Relaxed structures: KTa0.5Sb0.5O3/SrTiO3 on CaZr0.75Ti0.25O3(001)

Each layer is strained to the substrate's lattice, and an alloy is one ordered cell. In a superlattice, the layers' middles were held while the interfaces relaxed.

Bulk SrTiO3, strained in its (001) plane, started from a⁻a⁻c⁻ tilts (SrTiO3), relaxed in r2SCAN:
{"group": "C2/c", "cell": {"a": 9.555, "b": 5.604, "c": 5.604, "beta": 125.91}, "sites": [["O", "4e", 0, 0.2249, 0.25], ["O", "8f", 0.2375, 0.4999, 0.7376], ["Sr", "4e", 0, 0.2497, 0.75], ["Ti", "4d", 0.25, 0.25, 0.5]]}

A superlattice of the two layers (11 K, 72 O, 5 Sb, 13 Sr, 6 Ta and 13 Ti atoms), relaxed in r2SCAN:
120
Lattice="5.604 0 0 0 5.604 0 -0.0017 0 47.0269" pbc="T T T"
Ta 0.009 0 0.046
Ti 2.828 2.802 0.061
O 0.016 0 2.008
K 2.805 0 1.976
K 0.005 2.802 1.975
O 2.786 2.802 1.986
Sb 0.001 0 3.994
O 1.401 1.4 3.981
O 4.205 1.4 3.97
Ta 2.801 2.802 3.968
O 1.401 4.204 3.981
O 4.205 4.204 3.97
K 2.802 0 5.968
O 5.601 0 5.971
K -0.001 2.802 5.968
O 2.805 2.802 5.972
Ta -0.001 0 7.955
O 1.401 1.401 7.955
O 4.202 1.401 7.955
Sb 2.801 2.802 7.955
O 1.401 4.203 7.955
O 4.202 4.203 7.955
O -0.001 0 9.943
K 2.801 0 9.944
K -0.001 2.802 9.944
O 2.801 2.802 9.945
Sb -0.001 0 11.933
O 1.4 1.401 11.933
O 4.202 1.401 11.933
Ta 2.801 2.802 11.933
O 1.4 4.203 11.933
O 4.202 4.203 11.933
K 2.801 0 13.922
O 5.603 0 13.923
K -0.001 2.802 13.922
O 2.801 2.802 13.921
Ta 0 0 15.902
O 1.398 1.4 15.903
O 4.204 1.4 15.91
Sb 2.801 2.802 15.908
O 1.398 4.204 15.903
O 4.204 4.204 15.91
O 0.01 0 17.902
K 2.802 0 17.882
K 0.001 2.802 17.896
O 2.789 2.802 17.885
Sb 0.002 0 19.88
O 1.421 1.379 19.923
O 4.184 1.382 19.886
Ta 2.807 2.802 19.896
O 1.421 4.225 19.923
O 4.184 4.222 19.886
O 5.538 0 21.835
O 2.827 2.802 21.831
K 0.02 2.802 21.935
Sr 2.85 0 21.992
Ti 0.119 0 23.824
O 1.398 1.366 23.806
Ti 2.901 2.802 23.847
O 1.398 4.238 23.806
O 4.146 1.393 23.892
O 4.147 4.21 23.892
O 0.085 0 25.748
Sr 0.016 2.802 25.72
Sr 2.807 0 25.759
O 2.707 2.802 25.757
O 4.238 1.397 27.611
O 4.238 4.206 27.611
Ti 5.517 0 27.68
Ti 2.725 2.802 27.695
O 1.435 1.407 27.767
O 1.436 4.198 27.767
Sr 2.772 0 29.624
O 5.491 0 29.621
O 2.947 2.802 29.621
Sr 5.572 2.802 29.614
O 1.399 1.401 31.454
O 1.4 4.203 31.454
Ti -0.002 0 31.55
O 4.201 1.401 31.646
Ti 2.8 2.802 31.55
O 4.202 4.203 31.646
O 0.138 0 33.485
Sr 2.798 0 33.485
Sr 0 2.802 33.485
O 2.66 2.802 33.485
O 4.201 1.401 35.323
O 4.202 4.203 35.323
Ti -0.002 0 35.419
Ti 2.8 2.802 35.419
O 1.399 1.401 35.516
O 1.4 4.203 35.516
Sr 2.802 0 37.354
O 5.462 0 37.354
O 2.94 2.802 37.354
Sr 5.6 2.802 37.354
O 1.365 1.396 39.197
O 1.365 4.209 39.197
Ti 0.066 0 39.268
Ti 2.875 2.802 39.302
O 4.171 1.403 39.378
O 4.171 4.201 39.378
O 0.116 0 41.22
Sr 2.791 0 41.224
Sr 0.002 2.802 41.215
O 2.68 2.802 41.219
Ti 5.533 0 43.119
O 4.231 1.394 43.085
O 4.231 4.21 43.085
O 1.423 1.403 43.22
Ti 2.72 2.802 43.185
O 1.423 4.202 43.22
Sr 2.789 0 45.078
O 5.534 0 45.087
O 2.882 2.802 45.088
Sr 5.576 2.802 45.073
O 1.391 1.405 46.931
O 1.391 4.199 46.931
O 4.186 1.403 46.995
O 4.187 4.2 46.995
